Relaxed structures: SrAuSn2

A uniaxial stress strained SrAuSn2 along [100]. Positive strain is tensile. The atoms and the rest of the lattice relaxed, so that the only stress is the imposed one.

SrAuSn2 (Cmcm), relaxed in PBEsol (GPAW):
{"group": "Cmcm", "cell": {"a": 4.612, "b": 20.134, "c": 4.639}, "sites": [["Au", "4c", 0, 0.3293, 0.75], ["Sn", "4c", 0, 0.2506, 0.25], ["Sn", "4c", 0, 0.4611, 0.75], ["Sr", "4c", 0, 0.1073, 0.75]]}

SrAuSn2 (Cmcm), -2% uniaxial strain along [100], relaxed in r2SCAN (VASP):
{"group": "Cmcm", "cell": {"a": 4.614, "b": 20.299, "c": 4.687}, "sites": [["Au", "4c", 0, 0.3294, 0.75], ["Sn", "4c", 0, 0.2514, 0.25], ["Sn", "4c", 0, 0.4611, 0.75], ["Sr", "4c", 0, 0.107, 0.75]]}

SrAuSn2 (Cmcm), -2% uniaxial strain along [100], relaxed in PBEsol (GPAW):
{"group": "Cmcm", "cell": {"a": 4.519, "b": 20.154, "c": 4.685}, "sites": [["Au", "4c", 0, 0.3301, 0.75], ["Sn", "4c", 0, 0.2522, 0.25], ["Sn", "4c", 0, 0.4618, 0.75], ["Sr", "4c", 0, 0.107, 0.75]]}

SrAuSn2 (Cmcm), -1% uniaxial strain along [100], relaxed in r2SCAN (VASP):
{"group": "Cmcm", "cell": {"a": 4.661, "b": 20.295, "c": 4.66}, "sites": [["Au", "4c", 0, 0.329, 0.25], ["Sn", "4c", 0, 0.2504, 0.75], ["Sn", "4c", 0, 0.4608, 0.25], ["Sr", "4c", 0, 0.1071, 0.25]]}

SrAuSn2 (Cmcm), -1% uniaxial strain along [100], relaxed in PBEsol (GPAW):
{"group": "Cmcm", "cell": {"a": 4.565, "b": 20.139, "c": 4.663}, "sites": [["Au", "4c", 0, 0.3297, 0.75], ["Sn", "4c", 0, 0.2515, 0.25], ["Sn", "4c", 0, 0.4615, 0.75], ["Sr", "4c", 0, 0.1072, 0.75]]}

SrAuSn2 (Cmcm), +1% uniaxial strain along [100], relaxed in r2SCAN (VASP):
{"group": "Cmcm", "cell": {"a": 4.755, "b": 20.266, "c": 4.617}, "sites": [["Au", "4c", 0, 0.3282, 0.25], ["Sn", "4c", 0, 0.2489, 0.75], ["Sn", "4c", 0, 0.4602, 0.25], ["Sr", "4c", 0, 0.1071, 0.25]]}

SrAuSn2 (Cmcm), +1% uniaxial strain along [100], relaxed in PBEsol (GPAW):
{"group": "Cmcm", "cell": {"a": 4.657, "b": 20.122, "c": 4.618}, "sites": [["Au", "4c", 0, 0.3288, 0.25], ["Sn", "4c", 0, 0.2499, 0.75], ["Sn", "4c", 0, 0.4608, 0.25], ["Sr", "4c", 0, 0.1074, 0.25]]}

SrAuSn2 (Cmcm), +2% uniaxial strain along [100], relaxed in r2SCAN (VASP):
{"group": "Cmcm", "cell": {"a": 4.803, "b": 20.225, "c": 4.604}, "sites": [["Au", "4c", 0, 0.3277, 0.25], ["Sn", "4c", 0, 0.2482, 0.75], ["Sn", "4c", 0, 0.4599, 0.25], ["Sr", "4c", 0, 0.1071, 0.25]]}

SrAuSn2 (Cmcm), +2% uniaxial strain along [100], relaxed in PBEsol (GPAW):
{"group": "Cmcm", "cell": {"a": 4.704, "b": 20.109, "c": 4.595}, "sites": [["Au", "4c", 0, 0.3284, 0.25], ["Sn", "4c", 0, 0.2491, 0.75], ["Sn", "4c", 0, 0.4604, 0.25], ["Sr", "4c", 0, 0.1075, 0.25]]}

SrAuSn2 (Cmcm), +2% uniaxial strain along [100], other dimensions held, relaxed in r2SCAN (VASP):
{"group": "Cmcm", "cell": {"a": 4.803, "b": 20.291, "c": 4.637}, "sites": [["Au", "4c", 0, 0.3276, 0.25], ["Sn", "4c", 0, 0.2486, 0.75], ["Sn", "4c", 0, 0.46, 0.25], ["Sr", "4c", 0, 0.1073, 0.25]]}

SrAuSn2 (Cmcm), +2% uniaxial strain along [100], other dimensions held, relaxed in PBEsol (GPAW):
{"group": "Cmcm", "cell": {"a": 4.704, "b": 20.133, "c": 4.639}, "sites": [["Au", "4c", 0, 0.3282, 0.25], ["Sn", "4c", 0, 0.2497, 0.75], ["Sn", "4c", 0, 0.4605, 0.25], ["Sr", "4c", 0, 0.1077, 0.25]]}
